Relaxed point defects in NaCu2Ta4O12 (P-4m2)

Each is one defect in a periodic cell, named by the atoms that it adds and removes. Nearby atoms may have rearranged, and its site needn't be the most stable one. Unless it was free, the lattice is the bulk crystal's, which may come from another functional.

One O vacancy (Cu8Na4O47Ta16, net moment 2 μB), relaxed in r2SCAN:
75
Lattice="7.5624 7.5522 0 0 -7.5522 -7.6214 -15.1248 -15.1044 -15.2428" pbc="T T T"
Ta -5.668 -13.186 -20.915
O -7.562 -13.559 -20.478
Cu -11.361 -18.874 -19.054
O -9.93 -17.402 -19.05
Cu -7.562 -15.038 -19.101
O -5.221 -12.765 -19.051
O -12.814 -17.409 -19.018
O -9.035 -15.092 -17.655
O -7.562 -12.738 -17.403
Ta -9.438 -13.223 -17.175
Ta -5.687 -13.223 -17.175
Ta -12.968 -16.89 -17.113
O -11.259 -16.428 -16.755
O -11.331 -13.566 -16.814
O -9.71 -11.25 -16.683
O -5.415 -11.25 -16.683
Na -7.562 -11.33 -15.397
O -8.95 -9.029 -15.325
O -6.175 -9.029 -15.325
Cu -7.562 -15.071 -15.216
O -9.011 -13.625 -15.245
O -6.114 -13.625 -15.245
Cu -11.265 -11.381 -15.241
Cu -3.86 -11.381 -15.241
Na -3.726 -7.441 -14.98
O -3.784 -9.764 -13.877
O -11.333 -12.872 -13.834
O -9.046 -11.315 -13.668
O -6.079 -11.315 -13.668
Ta -9.45 -9.441 -13.281
Ta -5.675 -9.441 -13.281
Ta -1.903 -9.438 -13.305
Ta -1.858 -5.645 -13.269
Ta 1.858 -5.645 -13.269
O -5.275 -7.552 -13.158
O -2.29 -7.545 -13.106
O -7.562 -9.061 -12.851
O 0 -6.053 -12.789
O -2.31 -9.857 -11.396
O -5.195 -9.85 -11.429
O -2.342 -5.198 -11.423
O 2.342 -5.198 -11.423
O -1.502 -7.561 -10.024
O -6.09 -7.54 -10.034
O 0 -5.234 -9.78
O 0 -2.385 -9.848
Ta -9.368 -9.433 -9.554
Ta -5.756 -9.433 -9.554
Ta -2.156 -9.338 -9.492
Ta -1.889 -5.641 -9.543
Ta 1.889 -5.641 -9.543
O -3.794 -6.014 -9.193
O -3.866 -8.876 -9.134
O -2.261 -3.735 -9.027
O 2.261 -3.735 -9.027
Na 0 -3.817 -7.767
Cu 0 -7.521 -7.637
O -1.451 -6.072 -7.638
O 1.451 -6.072 -7.638
O -1.414 -1.458 -7.641
O 1.414 -1.458 -7.641
Na 3.726 0.111 -7.358
O 3.784 -2.212 -6.256
O -3.791 -5.32 -6.212
O -1.502 -3.761 -6.054
O 1.502 -3.761 -6.054
Ta 1.903 -1.886 -5.684
Ta 5.668 1.919 -5.672
O 2.29 0.007 -5.485
O 5.275 0 -5.537
O 0 -1.542 -5.219
Cu -3.764 -3.77 -3.811
O 5.221 2.339 -3.809
Cu 0 -0.324 -3.697
O 1.502 -0.009 -2.402
